Relaxed structures from a DFT study of interstitial F at the Lomer edge dislocation in Si (Fd-3m)

They can include metastable forms and reference structures, such as a clean host or a free molecule. Learned potentials proposed many of the starting structures, and made any amorphous part.

The defect in the dipole's cell (FSi560, charge +1), relaxed in r2SCAN:
561
Lattice="19.118 -19.3038 -1.9265 19.1181 19.3038 1.9234 0 0 15.3992" pbc="T T T"
Si 19.204 -17.246 0.001
Si 21.22 -15.864 -0.001
Si 17.395 -15.84 0
Si 15.892 -11.683 -0.001
Si 19.628 -11.74 -0.001
Si 23.469 -11.732 -0.001
Si 12.127 -11.557 0
Si 25.45 -10.369 0
Si 10.196 -10.291 0
Si 14.05 -10.294 0
Si 17.781 -10.321 -0.001
Si 21.551 -10.345 -0.001
Si 8.277 -6.472 0.001
Si 12.116 -6.472 0
Si 15.824 -6.311 0
Si 19.525 -6.196 -0.001
Si 23.391 -6.171 0
Si 31.333 -6.077 0.015
Si 27.358 -6.04 -0.01
Si 10.197 -5.237 0
Si 6.496 -5.022 0.001
Si 13.898 -5.023 0
Si 17.574 -4.815 0
Si 21.388 -4.804 0.001
Si 25.284 -4.742 0.016
Si 33.375 -4.748 0.008
Si 9.003 -1.244 0
Si 11.383 -1.245 0.001
Si 5.417 -0.764 0.001
Si 14.966 -0.763 0
Si 1.551 -0.707 0.002
Si 18.827 -0.705 0.002
Si 22.681 -0.654 0.013
Si 35.921 -0.664 0.001
Si 31.986 -0.542 0.012
Si 29.373 -4.634 0.051
Si 26.534 -0.431 0.087
Si 18.856 -18.59 1.925
Si 17.581 -14.485 1.924
Si 21.397 -14.494 1.924
Si 19.533 -13.106 1.924
Si 23.398 -13.133 1.924
Si 15.824 -12.997 1.923
Si 10.196 -9.011 1.925
Si 14.049 -9.011 1.925
Si 17.78 -8.986 1.924
Si 21.548 -8.956 1.924
Si 25.45 -8.931 1.922
Si 29.317 -8.927 1.924
Si 8.266 -7.745 1.926
Si 12.127 -7.746 1.925
Si 15.892 -7.623 1.925
Si 19.624 -7.563 1.925
Si 23.466 -7.57 1.926
Si 27.379 -7.479 1.926
Si 10.194 -3.992 1.925
Si 6.586 -3.721 1.926
Si 13.803 -3.722 1.925
Si 17.381 -3.459 1.925
Si 21.202 -3.435 1.926
Si 25.142 -3.335 1.931
Si 33.481 -3.343 1.928
Si 29.325 -3.091 1.92
Si 8.506 -2.476 1.925
Si 11.882 -2.477 1.925
Si 4.991 -2.096 1.926
Si 15.395 -2.096 1.925
Si 19.186 -2.049 1.925
Si 23.036 -2.014 1.929
Si 35.583 -2.017 1.925
Si 27.03 -1.888 1.923
Si 31.587 -1.895 1.929
Si 7.94 1.897 1.925
Si 12.444 1.897 1.926
Si 3.942 2.023 1.926
Si 16.44 2.025 1.926
Si 20.292 2.064 1.93
Si 34.526 2.103 1.925
Si 27.619 2.486 1.925
Si 30.997 2.467 1.917
Si 10.192 3.112 1.926
Si 6.046 3.345 1.925
Si 14.336 3.345 1.926
Si 18.278 3.444 1.927
Si 22.085 3.492 1.936
Si 25.696 3.732 1.926
Si 32.919 3.716 1.92
Si 29.315 3.992 1.921
Si 8.258 7.484 1.925
Si 12.133 7.482 1.926
Si 16.04 7.569 1.926
Si 19.877 7.571 1.927
Si 23.613 7.63 1.926
Si 27.382 7.75 1.924
Si 10.197 8.925 1.927
Si 14.062 8.93 1.928
Si 17.955 8.961 1.927
Si 21.724 8.989 1.925
Si 25.459 9.013 1.925
Si 23.688 12.994 1.925
Si 16.138 13.127 1.93
Si 19.99 13.108 1.926
Si 18.131 14.498 1.927
Si 21.939 14.489 1.925
Si 24.063 2.146 1.957
Si 19.203 -17.247 3.849
Si 21.219 -15.864 3.849
Si 17.394 -15.841 3.849
Si 15.891 -11.685 3.849
Si 19.628 -11.74 3.849
Si 23.47 -11.73 3.848
Si 12.127 -11.558 3.85
Si 25.45 -10.365 3.849
Si 14.05 -10.295 3.85
Si 17.781 -10.322 3.849
Si 21.55 -10.345 3.849
Si 12.115 -6.472 3.85
Si 15.824 -6.311 3.85
Si 19.525 -6.195 3.849
Si 23.39 -6.165 3.849
Si 27.348 -6.028 3.847
Si 31.28 -6.03 3.848
Si 13.897 -5.023 3.85
Si 17.574 -4.815 3.849
Si 21.388 -4.806 3.85
Si 29.311 -4.565 3.847
Si 9.004 -1.244 3.85
Si 14.971 -0.763 3.85
Si 35.911 -0.664 3.849
Si 12.838 0.547 3.85
Si 16.776 0.671 3.85
Si 34.103 0.768 3.849
Si 28.12 1.247 3.847
Si 30.502 1.242 3.848
Si 33.014 5.019 3.846
Si 29.314 5.237 3.848
Si 27.395 6.475 3.849
Si 31.234 6.472 3.848
Si 25.461 10.296 3.85
Si 23.618 11.683 3.85
Si 22.124 15.845 3.85
Si 20.317 17.253 3.85
Si 10.197 -10.29 3.85
Si 8.275 -6.471 3.85
Si 10.195 -5.237 3.85
Si 6.493 -5.021 3.85
Si 25.282 -4.738 3.851
Si 33.345 -4.74 3.851
Si 11.384 -1.244 3.85
Si 5.415 -0.764 3.851
Si 1.546 -0.707 3.851
Si 18.839 -0.706 3.85
Si 22.709 -0.659 3.852
Si 26.655 -0.533 3.851
Si 31.968 -0.54 3.852
Si 7.548 0.547 3.85
Si 3.608 0.67 3.851
Si 20.645 0.717 3.85
Si 24.514 0.776 3.852
Si 10.193 4.574 3.85
Si 6.171 4.743 3.85
Si 14.215 4.742 3.851
Si 18.106 4.813 3.852
Si 21.914 4.837 3.86
Si 25.608 5.032 3.851
Si 8.232 6.037 3.851
Si 12.154 6.036 3.851
Si 16.106 6.17 3.852
Si 19.964 6.209 3.854
Si 23.678 6.317 3.85
Si 17.963 10.349 3.852
Si 21.729 10.323 3.851
Si 14.074 10.358 3.857
Si 16.048 11.731 3.855
Si 19.885 11.743 3.852
Si 12.15 11.8 3.868
Si 18.303 15.869 3.851
Si 18.856 -18.59 5.774
Si 17.581 -14.485 5.773
Si 21.397 -14.493 5.773
Si 19.533 -13.106 5.773
Si 23.398 -13.132 5.773
Si 15.824 -12.997 5.776
Si 10.196 -9.011 5.775
Si 14.049 -9.01 5.774
Si 17.78 -8.986 5.774
Si 21.548 -8.955 5.773
Si 25.448 -8.929 5.773
Si 29.313 -8.922 5.773
Si 8.265 -7.745 5.775
Si 12.127 -7.746 5.775
Si 15.892 -7.623 5.774
Si 19.623 -7.563 5.774
Si 23.466 -7.568 5.773
Si 27.376 -7.478 5.773
Si 10.194 -3.991 5.775
Si 6.585 -3.721 5.775
Si 13.804 -3.722 5.774
Si 17.383 -3.459 5.774
Si 21.208 -3.434 5.774
Si 25.156 -3.336 5.773
Si 33.47 -3.34 5.773
Si 29.314 -3.1 5.773
Si 8.506 -2.476 5.775
Si 11.883 -2.477 5.775
Si 4.99 -2.097 5.776
Si 15.397 -2.096 5.774
Si 19.191 -2.051 5.774
Si 23.047 -2.017 5.774
Si 35.576 -2.018 5.773
Si 27.051 -1.89 5.773
Si 31.574 -1.894 5.773
Si 7.94 1.897 5.775
Si 12.445 1.896 5.775
Si 3.941 2.023 5.775
Si 16.444 2.024 5.774
Si 20.3 2.06 5.774
Si 24.096 2.11 5.774
Si 34.525 2.102 5.772
Si 27.62 2.48 5.773
Si 31.001 2.476 5.773
Si 10.192 3.112 5.775
Si 6.046 3.345 5.775
Si 14.338 3.344 5.775
Si 18.284 3.441 5.774
Si 22.107 3.47 5.774
Si 25.699 3.727 5.773
Si 32.923 3.72 5.773
Si 29.313 3.991 5.773
Si 8.258 7.486 5.775
Si 12.131 7.485 5.776
Si 16.04 7.57 5.778
Si 19.874 7.576 5.775
Si 23.615 7.629 5.774
Si 27.385 7.749 5.774
Si 10.194 8.929 5.777
Si 14.061 8.93 5.781
Si 17.953 8.963 5.777
Si 21.725 8.988 5.775
Si 25.46 9.012 5.774
Si 23.684 12.995 5.774
Si 16.118 13.138 5.776
Si 19.982 13.111 5.775
Si 18.118 14.499 5.775
Si 21.933 14.49 5.774
Si 19.204 -17.246 7.698
Si 21.22 -15.864 7.698
Si 17.395 -15.84 7.698
Si 15.892 -11.683 7.7
Si 19.627 -11.74 7.698
Si 23.47 -11.73 7.698
Si 12.126 -11.557 7.699
Si 25.45 -10.365 7.698
Si 10.196 -10.291 7.7
Si 14.05 -10.294 7.699
Si 17.781 -10.321 7.699
Si 21.55 -10.346 7.698
Si 8.275 -6.471 7.7
Si 12.115 -6.472 7.699
Si 15.824 -6.311 7.699
Si 19.525 -6.195 7.698
Si 23.39 -6.165 7.697
Si 27.348 -6.028 7.699
Si 31.28 -6.03 7.699
Si 10.195 -5.237 7.7
Si 6.493 -5.022 7.7
Si 13.897 -5.023 7.699
Si 17.574 -4.815 7.698
Si 21.388 -4.806 7.697
Si 25.282 -4.738 7.695
Si 33.345 -4.74 7.696
Si 29.311 -4.565 7.7
Si 9.004 -1.244 7.699
Si 11.384 -1.245 7.7
Si 5.415 -0.764 7.7
Si 14.971 -0.764 7.698
Si 1.546 -0.708 7.7
Si 18.839 -0.706 7.698
Si 22.709 -0.659 7.695
Si 35.911 -0.664 7.696
Si 26.655 -0.534 7.696
Si 31.968 -0.54 7.694
Si 7.548 0.546 7.7
Si 12.838 0.547 7.699
Si 3.608 0.67 7.7
Si 16.776 0.671 7.699
Si 20.645 0.717 7.697
Si 24.514 0.776 7.696
Si 34.103 0.768 7.697
Si 28.12 1.247 7.699
Si 30.502 1.242 7.699
Si 10.192 4.574 7.699
Si 6.171 4.743 7.699
Si 14.215 4.742 7.699
Si 18.108 4.811 7.698
Si 21.914 4.837 7.689
Si 25.609 5.031 7.696
Si 33.014 5.019 7.7
Si 29.314 5.237 7.698
Si 8.232 6.038 7.7
Si 12.153 6.037 7.699
Si 16.108 6.166 7.699
Si 19.965 6.208 7.695
Si 23.679 6.316 7.698
Si 27.395 6.474 7.698
Si 31.234 6.471 7.698
Si 21.726 10.324 7.698
Si 25.46 10.296 7.698
Si 14.06 10.373 7.7
Si 17.957 10.352 7.7
Si 16.04 11.737 7.7
Si 19.882 11.745 7.699
Si 23.616 11.683 7.698
Si 12.131 11.826 7.7
Si 22.122 15.845 7.699
Si 18.298 15.87 7.699
Si 20.314 17.253 7.699
Si 18.861 -18.589 9.623
Si 17.58 -14.485 9.623
Si 21.397 -14.494 9.623
Si 19.533 -13.106 9.623
Si 23.397 -13.133 9.622
Si 15.824 -12.996 9.625
Si 10.196 -9.011 9.624
Si 14.049 -9.01 9.624
Si 17.78 -8.985 9.624
Si 21.548 -8.956 9.623
Si 25.45 -8.931 9.624
Si 29.317 -8.927 9.623
Si 8.265 -7.746 9.624
Si 12.127 -7.746 9.624
Si 15.892 -7.623 9.624
Si 19.624 -7.562 9.623
Si 23.467 -7.57 9.62
Si 27.379 -7.48 9.621
Si 10.194 -3.992 9.624
Si 6.586 -3.721 9.625
Si 13.803 -3.722 9.624
Si 17.381 -3.459 9.623
Si 21.202 -3.435 9.621
Si 25.142 -3.335 9.616
Si 33.481 -3.343 9.619
Si 29.326 -3.092 9.626
Si 8.506 -2.476 9.624
Si 11.882 -2.477 9.625
Si 4.991 -2.096 9.625
Si 15.395 -2.096 9.623
Si 19.186 -2.049 9.623
Si 23.036 -2.014 9.619
Si 35.583 -2.018 9.62
Si 27.03 -1.888 9.624
Si 31.587 -1.895 9.617
Si 7.94 1.897 9.624
Si 12.443 1.897 9.624
Si 3.942 2.024 9.624
Si 16.44 2.025 9.622
Si 20.293 2.063 9.619
Si 24.063 2.146 9.59
Si 34.526 2.103 9.62
Si 27.619 2.486 9.621
Si 30.996 2.467 9.63
Si 10.191 3.112 9.624
Si 6.046 3.345 9.624
Si 14.336 3.345 9.624
Si 18.279 3.442 9.623
Si 22.085 3.491 9.612
Si 25.696 3.732 9.621
Si 32.919 3.716 9.626
Si 29.314 3.992 9.625
Si 8.258 7.486 9.624
Si 12.131 7.485 9.624
Si 16.04 7.569 9.621
Si 19.877 7.57 9.621
Si 23.613 7.629 9.621
Si 27.382 7.75 9.623
Si 10.194 8.929 9.623
Si 14.061 8.93 9.618
Si 17.955 8.96 9.622
Si 21.724 8.989 9.622
Si 25.459 9.013 9.623
Si 23.684 12.995 9.623
Si 16.118 13.138 9.623
Si 19.982 13.111 9.624
Si 18.118 14.499 9.623
Si 21.933 14.49 9.624
Si 19.203 -17.247 11.549
Si 21.22 -15.864 11.548
Si 17.394 -15.84 11.548
Si 15.892 -11.682 11.549
Si 19.628 -11.74 11.548
Si 23.469 -11.732 11.548
Si 12.126 -11.556 11.549
Si 25.45 -10.369 11.547
Si 10.195 -10.29 11.55
Si 14.05 -10.293 11.549
Si 17.782 -10.321 11.549
Si 21.551 -10.345 11.548
Si 8.277 -6.472 11.55
Si 12.116 -6.472 11.549
Si 15.824 -6.311 11.549
Si 19.526 -6.196 11.548
Si 23.391 -6.171 11.546
Si 31.333 -6.077 11.532
Si 10.196 -5.237 11.549
Si 6.496 -5.022 11.549
Si 13.898 -5.023 11.549
Si 17.574 -4.815 11.548
Si 21.388 -4.804 11.546
Si 25.284 -4.742 11.53
Si 33.375 -4.749 11.538
Si 29.373 -4.633 11.496
Si 9.003 -1.244 11.549
Si 11.383 -1.245 11.55
Si 5.417 -0.764 11.55
Si 14.966 -0.764 11.548
Si 1.55 -0.707 11.549
Si 18.826 -0.706 11.546
Si 22.681 -0.654 11.536
Si 35.92 -0.664 11.544
Si 31.986 -0.542 11.534
Si 26.533 -0.431 11.461
Si 7.549 0.547 11.549
Si 12.835 0.547 11.549
Si 3.611 0.671 11.55
Si 16.769 0.673 11.548
Si 20.627 0.722 11.546
Si 24.433 0.839 11.518
Si 34.114 0.771 11.546
Si 10.193 4.573 11.549
Si 6.171 4.743 11.549
Si 14.215 4.742 11.549
Si 18.106 4.812 11.548
Si 21.914 4.836 11.545
Si 25.602 5.035 11.545
Si 33.013 5.02 11.549
Si 29.312 5.242 11.547
Si 8.232 6.037 11.549
Si 12.154 6.036 11.548
Si 16.106 6.17 11.548
Si 19.964 6.208 11.547
Si 23.675 6.32 11.547
Si 27.391 6.476 11.548
Si 31.234 6.474 11.548
Si 17.964 10.347 11.546
Si 21.728 10.322 11.547
Si 25.46 10.295 11.548
Si 14.074 10.358 11.542
Si 16.048 11.73 11.544
Si 19.885 11.743 11.547
Si 23.617 11.683 11.548
Si 12.15 11.8 11.531
Si 22.124 15.845 11.548
Si 18.303 15.869 11.548
Si 20.317 17.253 11.548
Si 27.358 -6.04 11.556
Si 30.495 1.225 11.554
Si 28.106 1.26 11.557
Si 18.861 -18.589 13.475
Si 17.58 -14.485 13.474
Si 21.397 -14.494 13.473
Si 19.533 -13.106 13.473
Si 23.397 -13.134 13.473
Si 15.824 -12.996 13.473
Si 10.196 -9.011 13.475
Si 14.05 -9.01 13.474
Si 17.781 -8.985 13.474
Si 21.549 -8.955 13.473
Si 25.448 -8.936 13.473
Si 29.32 -8.933 13.473
Si 8.265 -7.746 13.475
Si 12.127 -7.746 13.474
Si 15.893 -7.623 13.474
Si 19.625 -7.562 13.473
Si 23.469 -7.57 13.473
Si 27.382 -7.493 13.473
Si 10.195 -3.992 13.474
Si 6.589 -3.722 13.475
Si 13.8 -3.723 13.474
Si 17.371 -3.461 13.473
Si 21.173 -3.438 13.473
Si 25.043 -3.384 13.473
Si 29.737 -3.355 13.473
Si 33.572 -3.372 13.473
Si 8.508 -2.477 13.474
Si 11.881 -2.477 13.475
F 28.326 -2.207 13.473
Si 4.997 -2.096 13.475
Si 15.39 -2.095 13.474
Si 19.17 -2.046 13.474
Si 22.985 -1.993 13.474
Si 35.628 -2.019 13.472
Si 31.728 -1.907 13.473
Si 26.554 -1.622 13.473
Si 7.94 1.897 13.474
Si 12.443 1.897 13.474
Si 3.942 2.023 13.475
Si 16.44 2.026 13.474
Si 20.291 2.064 13.474
Si 24.067 2.141 13.474
Si 34.525 2.103 13.472
Si 27.609 2.5 13.473
Si 30.991 2.469 13.473
Si 10.192 3.113 13.474
Si 6.046 3.345 13.474
Si 14.336 3.346 13.474
Si 18.277 3.444 13.474
Si 22.086 3.489 13.474
Si 25.686 3.741 13.473
Si 32.917 3.715 13.473
Si 29.312 3.997 13.473
Si 8.258 7.484 13.474
Si 12.133 7.482 13.474
Si 16.04 7.569 13.474
Si 19.876 7.571 13.474
Si 23.612 7.629 13.473
Si 27.381 7.75 13.473
Si 10.197 8.925 13.472
Si 14.062 8.93 13.472
Si 17.955 8.961 13.473
Si 21.723 8.989 13.473
Si 25.458 9.013 13.473
Si 23.688 12.994 13.473
Si 16.138 13.126 13.469
Si 19.99 13.107 13.472
Si 18.131 14.498 13.472
Si 21.939 14.489 13.473
Si 7.549 0.547 15.4
Si 12.835 0.548 15.4
Si 3.611 0.671 15.4
Si 16.769 0.674 15.4
Si 20.627 0.723 15.402
Si 24.433 0.839 15.429
Si 34.113 0.771 15.399
Si 30.495 1.225 15.392
Si 28.106 1.261 15.389
Si 10.193 4.573 15.399
Si 6.171 4.742 15.399
Si 14.215 4.742 15.4
Si 18.106 4.813 15.4
Si 21.914 4.836 15.403
Si 25.603 5.035 15.402
Si 33.013 5.02 15.396
Si 29.312 5.242 15.398
Si 8.232 6.037 15.399
Si 12.154 6.036 15.399
Si 16.106 6.169 15.4
Si 19.964 6.208 15.4
Si 23.675 6.32 15.4
Si 27.391 6.476 15.398
Si 31.234 6.474 15.398
Si 17.964 10.348 15.4
Si 21.728 10.323 15.399
Si 25.46 10.296 15.399
Si 14.074 10.359 15.399
Si 16.048 11.732 15.4
Si 19.886 11.744 15.399
Si 23.618 11.683 15.398
Si 12.148 11.803 15.4
Si 22.135 15.843 15.399
Si 18.333 15.862 15.399
Si 20.333 17.253 15.398
